Relaxed structures: amorphous SiO2/HfO2 with an oxide layer of 50% Pa and 50% Ta

Each slab has the added oxide between SiO2 below and HfO2 above. Learned potentials melted, quenched and relaxed it. DFT then relaxed only its middle, for up to 12 steps.

A slab (Hf24O116Pa4Si24Ta4), relaxed in r2SCAN:
172
Lattice="10.5 0 0 0 10.5 0 0 0 30" pbc="T T F"
O 9.397 2.346 5.306
O 0.727 4.237 5.339
O 8.346 4.826 5.313
Si 9.644 3.925 5.708
O 1.41 1.772 5.776
O 10.32 10.194 5.797
O 6.551 6.678 5.919
O 3.377 3.662 5.983
Si 10.37 1.303 6.092
Si 1.814 3.294 6.186
O 2.364 9.515 6.301
Si 7.235 5.285 6.429
O 4.699 8.564 6.525
O 6.019 4.172 6.574
O 4.219 6.012 6.844
Si 0.819 9.331 6.752
Si 5.361 7.169 6.911
Si 4.443 4.417 6.967
O 0.429 7.787 7.08
O 9.6 4.135 7.295
Si 3.451 9.07 7.429
O 9.992 1.498 7.673
O 1.483 3.366 7.784
O 7.773 5.666 7.939
O 2.749 7.837 8.267
O 0.869 9.965 8.252
Si 0.24 4.218 8.413
Si 1.226 7.245 8.428
O 5.928 7.349 8.439
O 4.053 10.207 8.432
O 4.112 3.984 8.492
O 0.948 5.666 8.525
Si 10.428 0.563 8.927
Si 7.12 6.545 9.19
O 9.043 10.364 9.422
O 6.298 0.516 9.697
O 9.903 3.753 9.744
Si 4.69 0.229 9.825
O 0.625 7.882 9.759
O 0.849 1.294 10.045
O 3.705 1.502 9.981
Si 3.751 4.195 10.035
O 8.172 7.416 10.09
O 3.385 5.747 10.347
O 6.291 5.741 10.309
Si 7.778 0.29 10.373
O 2.333 3.486 10.428
Si 2.281 1.884 10.621
O 8.358 1.717 10.892
Si 9.044 3.189 11.015
O 5.016 3.684 10.954
O 4.47 9.873 11.172
Si 0.843 8.124 11.317
Si 6.263 4.613 11.447
O 7.781 4.08 11.461
O 7.602 9.587 11.458
Si 8.373 8.139 11.576
O 1.922 9.281 11.681
Si 2.939 6.294 11.798
O 1.379 6.716 11.93
O 9.921 8.589 11.861
O 3.851 7.587 12.081
O 2.25 1.483 12.175
O 10.107 3.136 12.233
Si 3.476 9.154 12.227
O 3.252 5.176 12.912
O 8.071 7.186 12.852
O 5.902 5.043 12.976
Pa 0.526 1.655 13.378
O 3.578 9.598 13.774
Si 4.551 5.231 13.866
O 9.062 0.838 13.961
O 1.773 3.169 14.521
O 4.62 6.734 14.527
O 1.156 0.253 14.713
O 10.463 5.314 14.838
Pa 8.79 6.647 14.921
O 4.353 4.235 15.086
O 10.032 2.768 15.331
O 10.018 8.271 15.263
Si 0.673 3.987 15.412
O 7.174 7.973 15.455
Ta 8.721 1.359 15.72
O 4.097 1.454 15.662
O 7.05 2.12 15.719
Pa 2.904 10.237 15.766
O 7.703 4.932 15.912
Ta 5.448 7.6 15.944
O 4.611 9.125 16.536
Pa 3.392 3.14 16.629
O 9 10.267 16.742
O 1.508 4.273 16.771
O 1.549 8.827 16.844
Ta 10.216 8.75 17.143
O 2.075 1.296 17.183
Ta 7.215 3.6 17.152
O 9.126 7.091 17.236
O 5.412 6.385 17.288
O 5.386 3.472 17.404
O 8.778 2.409 17.496
O 7.485 4.858 18.69
O 10.487 10.236 18.771
O 3.58 2.393 19
O 3.448 5.09 18.957
O 0.192 7.735 18.972
O 3.668 10.387 19.039
O 7.027 10.382 19.033
O 6.962 2.365 19.098
O 0.116 5.191 19.098
O 3.514 7.594 19.134
Hf 1.85 1.087 19.247
O 7.047 7.457 19.218
Hf 8.82 1.124 19.257
O 0.138 2.25 19.262
Hf 8.874 6.347 19.265
Hf 5.191 6.409 19.302
Hf 5.336 1.009 19.488
Hf 1.834 6.277 19.465
Hf 3.581 3.722 20.555
Hf 7.141 3.745 20.579
Hf 0.084 3.752 20.588
O 5.417 4.857 20.591
Hf 0.067 9.024 20.585
Hf 3.567 9.005 20.581
Hf 7.095 8.972 20.567
O 1.781 10.126 20.712
O 8.81 4.895 20.822
O 8.855 10.139 20.756
O 1.852 4.876 20.911
O 5.347 10.116 20.92
O 1.945 2.346 20.999
O 5.281 2.338 21.044
O 8.774 2.334 20.973
O 1.784 7.586 21.047
O 5.271 7.616 21.025
O 8.925 7.596 20.966
O 0.078 3.497 22.69
O 3.584 3.493 22.687
O 7.084 3.495 22.688
O 0.076 8.748 22.702
O 3.583 8.745 22.699
O 7.085 8.747 22.701
O 0.085 0.968 22.888
O 3.585 0.966 22.885
O 7.086 0.967 22.888
O 0.086 6.221 22.895
O 3.586 6.219 22.891
O 7.088 6.22 22.893
Hf 1.835 2.082 23.171
Hf 5.337 2.081 23.171
Hf 8.835 2.085 23.173
Hf 1.836 7.334 23.185
Hf 5.338 7.333 23.184
Hf 8.835 7.337 23.188
Hf 0.086 4.745 24.277
Hf 3.586 4.744 24.273
Hf 7.087 4.744 24.276
Hf 0.085 10.001 24.283
Hf 3.586 10 24.28
Hf 7.086 9.999 24.282
O 1.835 3.451 24.641
O 5.335 3.45 24.643
O 8.834 3.452 24.648
O 1.837 0.647 24.702
O 5.334 0.647 24.703
O 8.836 0.648 24.705
O 1.839 5.892 24.707
O 5.336 5.891 24.706
O 8.837 5.893 24.709
O 1.833 8.705 24.655
O 5.335 8.704 24.656
O 8.833 8.705 24.663

A slab (Hf24O116Pa4Si24Ta4), relaxed in r2SCAN:
172
Lattice="10.5 0 0 0 10.5 0 0 0 30" pbc="T T F"
O 6.332 1.3 5.335
O 9.19 0.723 5.356
O 3.861 0.31 5.499
O 1.359 10.039 5.582
O 3.289 8.157 5.762
O 3.444 5.372 5.915
Si 7.74 1.018 6.11
Si 2.856 9.693 6.145
Si 10.483 0.13 6.227
Si 4.929 1.329 6.189
O 4.402 2.863 6.269
Si 3.821 6.833 6.542
O 5.456 6.79 6.559
O 7.414 4.981 6.828
O 1.947 3.514 6.914
Si 3.469 4.04 6.865
O 8.003 7.577 6.925
O 7.447 10.14 6.892
O 0.426 1.409 7.097
O 7.867 2.301 7.096
O 9.841 3.925 7.063
O 9.927 9.384 7.101
Si 6.879 6.454 7.253
Si 0.567 2.962 7.489
Si 8.284 3.799 7.524
Si 8.409 9.022 7.53
O 5.157 0.792 7.723
O 3.045 9.826 7.775
O 3.082 6.84 8.02
O 3.98 4.497 8.37
O 5.314 8.679 8.543
Si 4.472 10.071 8.548
O 6.716 6.516 8.873
O 0.556 2.949 9.107
O 8.104 3.951 9.116
O 8.279 9.181 9.122
Si 3.382 5.797 9.179
Si 5.729 7.538 9.649
O 10.327 0.307 9.709
O 2.04 5.618 10.026
O 4.457 6.606 10.111
O 4.153 10.361 10.075
Si 0.53 1.713 10.219
Si 9.222 9.756 10.326
O 2.046 1.397 10.679
Si 7.628 3.956 10.67
O 6.06 4.328 10.953
O 7.601 2.4 11.063
O 6.109 8.167 11.069
Si 3.482 0.845 11.165
O 9.83 8.509 11.17
O 4.528 2.052 11.299
O 8.396 0.06 11.463
O 10.151 2.078 11.556
O 3.51 4.398 11.618
O 8.692 4.76 11.638
Si 2.277 5.451 11.641
Si 4.87 3.558 11.791
Si 8.633 1.576 11.954
O 0.899 4.755 12.14
O 2.701 6.902 12.256
O 3.368 10.287 12.417
Pa 4.539 8.057 12.589
Si 9.901 5.079 12.707
Si 9.94 8.269 12.78
O 9.956 6.677 13.021
O 0.786 9.106 13.226
O 5.22 3.418 13.36
O 5.06 6.255 13.41
O 8.286 1.833 13.506
O 8.786 8.928 13.711
O 6.117 8.877 13.759
O 1.998 1.512 13.969
O 9.856 4.162 14.071
Ta 2.103 10.115 14.093
O 2.712 4.685 14.209
Si 7.468 8.468 14.534
O 3.552 8.874 14.526
O 7.535 6.863 14.707
Pa 4.84 4.779 14.916
Pa 1.435 3.352 15.019
O 7.204 4.297 14.958
Ta 8.274 2.729 15.193
O 10.021 1.898 15.581
O 1.478 10.039 15.822
O 7.011 1.705 16.103
O 5.311 6.865 16.104
O 7.417 9.085 16.069
O 3.835 3.575 16.203
O 9.698 6.762 16.208
O 2.487 7.366 16.262
Pa 7.834 5.889 16.535
Ta 4.132 8.195 16.485
O 4.722 10.038 16.693
O 1.8 2.223 16.751
O 8.989 3.962 16.796
O 1.609 4.845 16.853
Hf 0.269 0.663 17.039
Hf 0.856 6.692 17.192
O 6.214 4.696 17.268
O 9.619 9.554 17.365
Hf 5.803 0.932 17.618
Si 8.093 9.154 17.565
Hf 2.742 3.65 18.085
O 7.786 7.692 18.265
O 9.645 1.642 18.517
O 4.581 2.449 18.463
O 4.041 7.9 18.451
O 7.343 10.33 18.484
O 1.55 0.379 18.583
O 7.214 2.49 18.733
O 1.26 8.052 18.662
Hf 9.545 3.763 18.758
O 4.229 4.905 18.837
O 10.441 5.723 18.839
O 0.979 3.243 18.995
Ta 6.048 4.073 19.114
O 7.905 5.056 19.16
O 4.64 0.018 19.253
Hf 2.814 9.464 19.303
Hf 8.245 1.198 20.138
Hf 0.844 1.469 20.231
Hf 4.139 6.545 20.205
O 2.362 5.649 20.269
Hf 0.82 6.899 20.277
Hf 7.579 6.912 20.258
Hf 4.146 1.579 20.41
O 5.941 5.5 20.466
O 9.77 0.177 20.598
O 2.607 2.777 20.681
O 9.405 2.858 20.688
O 9.424 7.655 20.747
O 6.003 7.999 20.723
O 2.517 0.256 20.804
O 5.818 2.792 20.759
O 2.632 8.092 20.782
O 0.76 1.592 22.394
O 4.257 1.593 22.396
O 7.759 1.593 22.395
O 0.761 6.843 22.398
O 4.258 6.842 22.399
O 7.756 6.844 22.399
O 0.758 4.114 22.587
O 4.258 4.115 22.592
O 7.759 4.115 22.59
O 0.758 9.364 22.59
O 4.261 9.367 22.588
O 7.757 9.364 22.593
Hf 2.507 2.997 22.88
Hf 6.008 2.998 22.88
Hf 9.508 2.997 22.879
Hf 2.509 8.247 22.883
Hf 6.007 8.246 22.885
Hf 9.508 8.247 22.884
Hf 0.759 0.331 23.976
Hf 4.26 0.331 23.977
Hf 7.759 0.33 23.978
Hf 0.759 5.58 23.977
Hf 4.258 5.581 23.981
Hf 7.758 5.581 23.979
O 6.009 1.615 24.347
O 9.508 1.617 24.348
O 2.507 1.621 24.352
O 2.506 4.429 24.406
O 6.009 4.426 24.409
O 9.509 4.427 24.407
O 2.508 6.871 24.355
O 6.005 6.866 24.355
O 9.508 6.868 24.353
O 2.51 9.681 24.405
O 6.008 9.675 24.414
O 9.509 9.677 24.41

A slab (Hf24O116Pa4Si24Ta4), relaxed in r2SCAN:
172
Lattice="10.5 0 0 0 10.5 0 0 0 30" pbc="T T F"
O 3.067 4.83 5.391
O 5.625 4.54 5.511
O 4.667 7.1 5.459
O 2.52 8.545 5.586
O 5.421 1.825 5.772
O 1.335 2.779 5.801
O 0.708 10.421 5.843
Si 4.436 5.567 5.905
O 0.04 7.7 5.921
O 4.965 9.688 5.904
O 9.241 5.176 6.032
Si 4.02 8.399 6.195
O 3.071 0.876 6.292
O 7.597 3.036 6.27
Si 1.106 8.886 6.304
Si 1.522 1.25 6.406
Si 5.995 3.208 6.376
Si 2.011 4.146 6.433
Si 4.64 0.647 6.537
Si 10.241 6.297 6.699
O 1.077 5.396 6.887
Si 8.636 4.002 7.001
O 4.352 5.691 7.526
O 9.753 3.099 7.742
O 2.792 3.655 7.786
O 3.855 8.33 7.825
O 5.402 3.393 7.9
O 1.316 8.785 7.93
O 1.115 1.322 7.951
O 5.012 0.699 8.122
O 9.558 6.74 8.118
O 7.817 4.798 8.157
Si 4.153 4.334 8.385
Si 10.461 2.067 8.76
Si 2.661 8.774 8.848
Si 8.626 5.834 9.087
O 6.507 9.319 9.21
Si 5.815 0.273 9.448
O 9.416 1.12 9.512
O 2.648 10.126 9.683
O 6.901 1.407 9.809
O 7.744 6.996 9.768
O 0.725 2.885 9.949
O 3.93 4.875 9.884
O 2.717 7.456 9.904
O 5.227 7.117 10.034
Si 6.543 7.98 10.131
O 9.254 4.968 10.274
Si 3.861 6.42 10.507
Si 8.281 1.374 10.637
O 4.873 0.213 10.77
Si 3.288 0.24 11.043
O 2.775 1.753 11.223
Si 1.515 2.773 11.352
O 8.407 2.784 11.456
O 8.383 0.081 11.6
Si 8.724 4.355 11.679
O 6.678 8.502 11.662
O 1.948 4.228 11.878
O 3.915 6.207 12.132
O 2.916 9.797 12.302
O 7.532 5.257 12.395
Si 7.878 9.285 12.412
O 0.493 2.137 12.454
O 1.397 7.575 12.51
O 9.002 8.104 12.595
O 9.892 4.886 12.712
Si 1.691 9.06 13.082
O 0.427 10.09 13.06
Pa 1.75 5.655 13.446
Ta 8.923 6.475 13.537
Si 0.229 1.101 13.642
O 4.885 3.823 13.762
O 7.317 9.805 13.813
Pa 5.495 5.69 13.915
O 9.229 1.268 14.25
O 7.377 6.707 14.547
O 10.435 6.427 14.577
O 5.098 8.64 14.574
O 5.324 0.856 14.714
O 1.645 4.094 14.746
O 3.566 6.359 14.742
O 2.027 8.871 14.675
O 7.365 3.201 14.811
Si 6.063 9.94 14.8
O 1.187 1.233 14.951
O 9.482 8.883 15.422
Hf 5.385 2.74 15.468
Ta 8.526 2.144 15.79
O 5.679 4.933 15.997
Pa 3.675 8.191 16.141
O 3.49 2.645 16.242
O 9.967 3.138 16.244
Ta 1.623 2.921 16.334
O 6.653 9.717 16.335
Pa 0.697 9.83 16.404
O 2.71 10.079 16.826
O 6.72 1.837 16.855
Ta 8.29 8.593 16.865
O 9.227 0.487 16.977
O 1.993 7.403 17.022
O 7.435 7.022 17.237
O 1.234 1.438 17.487
O 4.441 6.957 17.634
O 1.654 4.139 17.799
Hf 6.108 5.594 17.949
O 9.918 8.349 17.863
Hf 6.204 0.454 18.348
O 7.552 4.309 18.276
O 4.574 9.629 18.316
Hf 2.673 5.952 18.449
O 4.342 4.622 18.494
O 7.776 9.526 18.545
Hf 2.769 0.587 18.82
O 0.913 9.952 18.815
Hf 9.54 0.574 19.035
O 4.701 1.653 18.978
O 0.788 6.005 19.219
O 7.633 1.459 19.415
O 9.981 2.4 19.503
O 6.07 7.137 19.699
O 2.353 2.302 19.811
O 2.697 7.496 19.779
Hf 0.485 7.966 19.8
Hf 0.814 3.916 19.882
Hf 4.205 3.339 20.026
Hf 7.968 3.411 19.966
Hf 4.436 8.509 20.01
Hf 7.69 8.263 20.174
O 9.278 7.195 20.29
O 6.085 4.156 20.496
O 2.674 4.726 20.459
O 6.085 9.779 20.482
O 9.472 9.775 20.526
O 2.971 10.011 20.468
O 9.518 4.564 20.567
O 0.833 3.375 22.14
O 4.33 3.373 22.141
O 7.83 3.374 22.139
O 0.832 8.625 22.138
O 4.33 8.623 22.139
O 7.832 8.624 22.137
O 0.833 0.652 22.333
O 4.332 0.651 22.334
O 7.831 0.651 22.332
O 0.833 5.901 22.333
O 4.332 5.9 22.336
O 7.833 5.9 22.332
Hf 2.581 4.787 22.625
Hf 6.082 4.787 22.624
Hf 9.582 4.787 22.624
Hf 2.582 10.038 22.623
Hf 6.081 10.038 22.622
Hf 9.582 10.038 22.621
Hf 0.833 2.123 23.722
Hf 4.332 2.123 23.724
Hf 7.832 2.123 23.723
Hf 0.832 7.375 23.723
Hf 4.333 7.373 23.724
Hf 7.833 7.373 23.72
O 2.583 0.976 24.147
O 6.082 0.977 24.147
O 9.581 0.976 24.146
O 2.579 3.418 24.099
O 6.081 3.419 24.099
O 9.582 3.417 24.096
O 2.582 6.227 24.149
O 6.083 6.228 24.146
O 9.582 6.226 24.148
O 2.58 8.668 24.097
O 6.083 8.669 24.096
O 9.58 8.667 24.094

A slab (Hf24O116Pa4Si24Ta4), relaxed in r2SCAN:
172
Lattice="10.5 0 0 0 10.5 0 0 0 30" pbc="T T F"
O 4.816 9.271 5.333
O 5.303 1.534 5.46
O 7.318 10.379 5.545
O 2.946 6.941 5.557
O 1.127 8.597 5.647
O 5.71 4.229 5.761
Si 5.718 0.02 5.907
O 1.994 0.681 5.977
O 5.503 6.865 6.041
Si 4.252 7.87 6.049
O 0.053 6.23 6.124
Si 1.434 7.113 6.242
Si 5.011 2.874 6.342
O 3.381 3.003 6.308
O 7.854 5.862 6.259
O 9.991 10.393 6.251
O 0.699 2.908 6.417
O 8.59 2.023 6.534
Si 6.28 5.552 6.548
Si 1.025 9.971 6.476
Si 8.499 0.38 6.557
Si 2.096 2.129 6.733
Si 9.253 5.872 7.092
Si 9.8 2.844 7.264
O 5.594 0.103 7.53
O 3.852 8.416 7.516
O 9.397 4.352 7.63
O 5.571 2.79 7.886
O 1.685 7.072 7.862
O 1.512 9.627 8.006
O 8.112 10.235 8
O 6.005 5.307 8.149
O 2.183 1.842 8.337
O 9.069 6.907 8.355
Si 2.499 8.381 8.398
O 10.091 1.973 8.601
Si 6.66 10.375 8.712
Si 5.738 3.947 9.025
Si 1.013 2.212 9.383
O 6.882 1.106 9.728
O 4.245 4.175 9.689
O 6.067 9.166 9.659
O 1.455 3.756 9.772
Si 9.412 7.143 9.95
O 2.806 8.164 9.935
O 6.865 3.601 10.123
O 0.469 7 10.416
O 9.013 8.674 10.357
Si 2.847 4.256 10.487
O 0.81 1.253 10.648
Si 7.269 2.18 10.851
O 8.543 6.125 10.886
Si 1.967 7.226 10.97
O 2.633 5.745 11.095
O 8.832 2.142 11.342
Si 5.989 8.884 11.273
O 2.986 3.138 11.676
O 6.351 7.339 11.655
Si 10.191 1.364 11.849
O 4.56 9.241 11.947
Si 8.716 9.216 11.878
O 7.195 9.795 11.909
O 6.277 1.973 12.102
Si 7.735 6.648 12.22
O 2.137 8.111 12.322
O 9.756 10.366 12.289
O 8.685 7.876 12.812
Si 3.205 9.253 12.85
O 2.64 0.281 12.88
O 0.566 2.118 12.981
Ta 2.542 2.199 13.188
O 7.478 5.581 13.375
Si 5.941 1.933 13.678
O 4.351 2.222 13.842
O 6.096 0.453 14.383
O 6.961 2.93 14.418
O 2.263 3.69 14.393
O 3.458 8.813 14.404
O 9.84 4.832 14.83
O 10.005 9.154 14.952
Hf 7.787 4.573 15.089
Ta 1.063 4.692 15.425
O 1.536 6.555 15.558
O 5.85 8.116 15.835
O 0.29 2.244 15.874
O 6.125 4.912 16.233
O 8.143 6.468 16.248
O 8.075 1.023 16.332
Pa 9.897 7.948 16.298
Pa 3.274 7.984 16.312
Pa 6.302 10.434 16.363
O 5.094 2.009 16.982
O 8.58 3.645 16.974
Ta 6.348 6.702 16.982
O 1.406 8.905 17.013
Ta 9.524 1.986 17.069
O 4.376 6.397 17.08
O 8.121 9.056 17.065
O 1.271 4.368 17.182
O 4.442 9.683 17.176
Pa 4.756 3.575 18.124
O 9.827 0.347 18.586
O 2.832 2.67 18.612
O 6.749 5.492 18.706
O 6.314 7.966 18.655
O 10.009 8.166 18.706
O 6.507 0.067 18.813
O 10.09 2.836 18.816
O 6.735 2.864 18.794
O 3.087 8.009 18.759
O 3.106 5.152 19.015
O 10.036 5.392 18.966
O 2.982 0.007 19.119
Hf 1.363 9.239 19.103
Hf 8.267 9.337 19.096
Hf 1.346 4.117 19.194
Hf 8.334 4.136 19.151
Hf 4.71 9.358 19.277
O 4.764 2.59 20.224
Hf 3.016 1.546 20.371
Hf 6.564 1.546 20.371
Hf 10.041 1.467 20.412
Hf 3.127 6.597 20.395
Hf 6.452 6.655 20.416
Hf 10.022 6.756 20.406
O 1.304 7.827 20.52
O 8.224 7.873 20.486
O 8.337 2.664 20.641
O 1.282 2.625 20.661
O 4.769 7.915 20.685
O 1.072 0.041 20.771
O 8.295 0.111 20.78
O 4.866 0.157 20.864
O 1.287 5.37 20.869
O 4.866 5.412 20.887
O 8.234 5.364 20.852
O 3.033 1.272 22.506
O 6.529 1.269 22.508
O 10.034 1.268 22.512
O 3.036 6.522 22.514
O 6.531 6.519 22.517
O 10.031 6.518 22.517
O 3.028 3.996 22.709
O 6.53 3.994 22.708
O 10.034 3.991 22.707
O 3.03 9.247 22.712
O 6.532 9.241 22.707
O 10.031 9.243 22.703
Hf 1.281 5.107 23.001
Hf 4.78 5.109 23.002
Hf 8.283 5.108 22.999
Hf 1.28 10.359 22.993
Hf 4.782 10.356 22.994
Hf 8.28 10.357 22.993
Hf 3.03 2.519 24.093
Hf 6.529 2.521 24.091
Hf 10.031 2.522 24.094
Hf 3.03 7.772 24.098
Hf 6.532 7.77 24.098
Hf 10.031 7.774 24.096
O 1.288 1.226 24.466
O 4.782 1.226 24.466
O 8.274 1.229 24.464
O 1.279 3.666 24.526
O 4.777 3.666 24.522
O 8.283 3.668 24.519
O 1.287 6.479 24.47
O 4.781 6.476 24.476
O 8.283 6.478 24.472
O 1.277 8.919 24.52
O 4.782 8.916 24.52
O 8.282 8.92 24.52

A slab (Hf24O116Pa4Si24Ta4), relaxed in r2SCAN:
172
Lattice="10.5 0 0 0 10.5 0 0 0 30" pbc="T T F"
O 3.835 1.949 5.402
O 5.42 7.312 5.401
O 4.566 9.791 5.484
O 4.214 4.76 5.649
O 7.179 9.641 5.562
O 2.009 0.063 5.835
O 2.869 7.014 5.94
O 0.617 8.298 5.892
O 9.753 10.49 5.894
Si 3.579 0.453 6.045
O 0.619 5.64 6.028
Si 5.799 8.831 5.967
Si 4.319 6.324 6.144
Si 3.627 3.347 6.248
O 7.817 1.751 6.251
Si 8.202 0.136 6.374
O 2.006 3.444 6.426
Si 0.658 9.84 6.39
O 9.778 3.491 6.536
Si 1.352 7.005 6.488
Si 0.667 4.243 6.858
Si 8.435 2.931 7.236
O 3.978 0.544 7.623
O 4.425 3.103 7.644
O 5.976 8.555 7.56
O 4.625 6.351 7.747
O 7.401 4.099 7.759
O 0.725 9.852 7.999
O 8.092 10.269 7.969
O 1.272 7.04 8.122
Si 4.677 1.736 8.482
O 0.771 4.534 8.457
O 8.822 2.155 8.603
Si 5.634 7.336 8.573
O 6.238 1.427 8.806
Si 7.788 0.97 9.017
O 6.863 6.361 9.023
Si 7.211 4.779 9.217
Si 1.031 5.946 9.26
Si 1.333 10.048 9.481
O 2.821 9.421 9.649
O 1.324 1.163 9.708
O 3.961 1.994 9.865
O 6.086 3.972 10.05
O 4.974 7.925 9.956
O 8.529 4.622 10.134
O 2.35 6.006 10.2
O 10.313 6.399 10.209
O 7.847 0.355 10.523
O 0.443 9.342 10.646
O 2.121 3.575 10.728
Si 3.993 9.023 10.705
Si 1.657 2.069 11.001
O 4.87 10.387 11.019
Si 9.169 5.719 11.141
Si 4.295 1.355 11.307
Si 2.715 4.933 11.345
Si 5.596 3.941 11.595
O 4.311 4.946 11.563
O 8.028 6.787 11.559
O 2.802 1.306 11.913
O 0.369 2.167 11.955
Si 7.586 10.116 11.963
O 5.241 2.428 12.058
O 3.43 8.525 12.128
O 6.554 8.854 12.15
Si 0.062 9.221 12.209
O 9.005 9.438 12.391
O 9.808 5.189 12.517
O 6.552 4.712 12.627
O 2.121 5.23 12.805
Pa 6.323 6.877 12.771
O 0.601 7.891 12.996
O 7.193 0.638 13.128
O 0.827 10.405 13.086
Si 0.515 1.537 13.44
Hf 0.629 5.935 13.758
O 9.608 1.792 14.135
O 4.681 6.997 14.129
Pa 2.618 8.992 14.213
O 1.69 2.139 14.34
O 3.689 0.204 14.463
O 7.562 6.781 14.579
Hf 8.108 0.77 14.874
O 2.027 6.878 15.164
O 0.348 4.905 15.528
O 8.51 9.497 15.526
O 1.27 9.675 15.588
Hf 3.101 1.712 15.688
O 4.468 3.117 15.798
O 6.818 1.82 15.923
Hf 4.251 6.688 16.058
O 3.743 8.646 16.143
O 5.753 5.352 16.338
O 10.013 7.442 16.329
O 8.002 4.278 16.432
O 9.596 1.111 16.619
Ta 6.195 3.433 16.608
Pa 7.727 6.587 16.58
Hf 10.091 9.62 16.807
Ta 0.931 6.281 16.875
O 5.816 7.787 16.989
O 1.748 2.314 17.079
Pa 10.069 3.081 17.195
O 3.727 0.57 17.434
O 2.834 6.048 17.444
Ta 4.729 9.402 17.728
O 10.423 5.063 18.044
O 5.94 3.07 18.406
O 8.925 9.167 18.356
O 1.004 10.242 18.369
O 7.646 6.226 18.571
O 0.918 7.274 18.566
O 6.28 9.985 18.574
O 8.708 2.728 18.685
Hf 2.214 1.323 18.903
O 3.78 8.596 19.02
O 0.675 2.634 19.257
O 4.628 5.978 19.487
Hf 2.788 6.736 19.491
O 3.955 2.047 19.915
Hf 7.803 9.608 19.898
Hf 6.37 6.142 20.15
Ta 5.687 2.519 20.244
Hf 0.402 9.49 20.192
O 1.735 5.27 20.344
Hf 10.381 6.138 20.262
O 9.346 0.426 20.419
Hf 9.622 2.545 20.45
O 9.519 7.996 20.542
O 6.817 1.081 20.623
O 1.667 0.628 20.709
O 6.607 4.21 20.725
O 9.379 4.515 20.693
O 6.844 7.989 20.701
O 1.748 7.982 20.771
O 0.361 9.665 22.349
O 5.612 9.659 22.346
O 0.364 2.656 22.355
O 5.61 2.672 22.354
O 0.368 6.159 22.356
O 5.613 6.162 22.354
O 8.138 2.665 22.548
O 2.892 6.163 22.549
O 8.143 6.16 22.543
O 2.889 9.664 22.542
O 2.889 2.666 22.553
O 8.135 9.661 22.553
Hf 1.773 0.913 22.835
Hf 7.026 0.914 22.835
Hf 1.776 4.414 22.841
Hf 7.022 4.414 22.838
Hf 1.776 7.914 22.833
Hf 7.025 7.909 22.835
Hf 4.36 2.665 23.939
Hf 9.61 2.661 23.937
Hf 4.361 6.164 23.939
Hf 9.609 6.16 23.936
Hf 4.359 9.663 23.93
Hf 9.612 9.661 23.934
O 0.403 0.909 24.309
O 5.652 0.915 24.302
O 0.402 4.409 24.311
O 5.653 4.417 24.313
O 0.403 7.916 24.303
O 5.653 7.914 24.306
O 3.212 0.912 24.361
O 8.463 0.914 24.362
O 3.212 4.417 24.37
O 8.462 4.414 24.365
O 3.212 7.917 24.36
O 8.463 7.907 24.362
